Relaxed structures: Pm-3m PdCu3(110) on F-43m GaP(110)

1 cell of PdCu3(110) on 1 of GaP(110), with [001] along [1-10]; the film is strained by +4.8% and +4.8% in the plane and −2.4% along its normal. The learned potential PET-MAD placed the film on the substrate, for up to three pairs of terminations. DFT then relaxed up to 6 Å on each side of the interface, with the rest of the substrate held and the rest of the film rigid, and the same atoms of each slab alone.

The interface (15 Cu, 10 Ga, 10 P and 5 Pd atoms), relaxed in r2SCAN+rVV10:
40
Lattice="3.8427 0 0 0 5.4344 0 0 0 44.8" pbc="T T F"
P 3.837 1.202 7.232
Ga 1.916 2.338 7.832
Ga 3.842 0.001 9.281
P 1.919 4.078 9.367
P 3.842 1.336 11.258
Ga 1.922 2.704 11.296
Ga 0 0 13.194
P 1.921 4.076 13.194
P 0 1.359 15.116
Ga 1.921 2.717 15.116
Ga 0 0 17.037
P 1.921 4.076 17.037
P 0 1.359 18.959
Ga 1.921 2.717 18.959
Ga 3.841 0.003 20.892
P 1.92 4.081 20.868
Ga 1.919 2.679 22.743
P 3.84 1.338 22.839
P 1.917 3.961 24.712
Ga 3.838 5.363 24.738
Pd 1.914 0.126 26.495
Cu 1.913 2.713 26.519
Cu 3.835 1.435 27.745
Cu 3.835 4.18 27.766
Cu 1.913 0.089 28.999
Pd 1.913 2.787 28.991
Cu 3.834 1.443 30.244
Cu 3.834 4.153 30.248
Pd 1.913 0.086 31.488
Cu 1.913 2.804 31.488
Cu 3.834 1.445 32.753
Cu 3.834 4.162 32.753
Cu 1.912 0.087 34.023
Pd 1.914 2.804 34.003
Cu 3.835 1.432 35.199
Cu 3.835 4.177 35.198
Pd 1.913 0.088 36.581
Cu 1.913 2.806 36.576
Cu 3.833 1.525 37.564
Cu 3.833 4.085 37.564

The strained slab of Pm-3m PdCu3(110) alone (15 Cu and 5 Pd atoms), relaxed in r2SCAN+rVV10:
20
Lattice="3.8427 0 0 0 5.4344 0 0 0 25.6" pbc="T T F"
Pd 1.911 0.058 7.314
Cu 1.91 2.774 7.338
Cu 3.833 1.425 8.46
Cu 3.832 4.133 8.461
Cu 1.912 0.065 9.755
Pd 1.912 2.782 9.769
Cu 3.833 1.422 10.995
Cu 3.833 4.141 10.995
Pd 1.912 0.065 12.235
Cu 1.912 2.783 12.235
Cu 3.833 1.424 13.501
Cu 3.833 4.141 13.501
Cu 1.91 0.066 14.771
Pd 1.913 2.783 14.751
Cu 3.834 1.411 15.947
Cu 3.833 4.156 15.946
Pd 1.912 0.067 17.329
Cu 1.911 2.785 17.324
Cu 3.832 1.504 18.312
Cu 3.832 4.064 18.311

The interface (15 Cu, 10 Ga, 10 P and 5 Pd atoms), relaxed in r2SCAN+rVV10:
40
Lattice="3.8427 0 0 0 5.4344 0 0 0 44.8" pbc="T T F"
P 3.837 1.202 7.292
Ga 1.916 2.338 7.892
Ga 3.842 0.001 9.341
P 1.919 4.078 9.427
P 3.842 1.336 11.318
Ga 1.922 2.704 11.356
Ga 0 0 13.254
P 1.921 4.076 13.254
P 0 1.359 15.176
Ga 1.921 2.717 15.176
Ga 0 0 17.097
P 1.921 4.076 17.097
P 0 1.359 19.018
Ga 1.921 2.717 19.018
P 1.918 4.082 20.919
Ga 3.839 0.002 20.961
Ga 1.916 2.672 22.783
P 3.837 1.337 22.908
P 1.912 4.006 24.703
Ga 3.832 0.031 24.9
Cu 1.906 2.586 26.406
Cu 1.907 5.346 26.508
Pd 3.828 1.24 27.505
Cu 3.827 3.949 27.536
Cu 1.905 2.56 28.841
Cu 1.904 5.323 28.893
Cu 3.825 1.221 30.045
Pd 3.825 3.923 30.059
Cu 1.903 2.575 31.311
Cu 1.903 5.293 31.311
Pd 3.825 1.217 32.577
Cu 3.825 3.934 32.577
Cu 1.903 2.576 33.819
Cu 1.903 5.292 33.819
Cu 3.823 1.216 35.068
Pd 3.827 3.934 35.063
Cu 1.905 2.576 36.368
Cu 1.903 5.289 36.367
Pd 3.826 1.214 37.523
Cu 3.826 3.93 37.502

The strained slab of Pm-3m PdCu3(110) alone (15 Cu and 5 Pd atoms), relaxed in r2SCAN+rVV10:
20
Lattice="3.8427 0 0 0 5.4344 0 0 0 25.6" pbc="T T F"
Cu 1.894 2.623 7.29
Cu 1.894 5.182 7.289
Pd 3.817 1.182 8.272
Cu 3.816 3.902 8.28
Cu 1.896 2.514 9.653
Cu 1.895 5.262 9.653
Cu 3.816 1.167 10.829
Pd 3.818 3.884 10.849
Cu 1.895 2.523 12.1
Cu 1.895 5.241 12.1
Pd 3.817 1.165 13.365
Cu 3.817 3.882 13.365
Cu 1.895 2.524 14.607
Cu 1.895 5.239 14.607
Cu 3.815 1.164 15.857
Pd 3.819 3.881 15.852
Cu 1.897 2.524 17.157
Cu 1.895 5.236 17.155
Pd 3.818 1.162 18.311
Cu 3.818 3.877 18.291
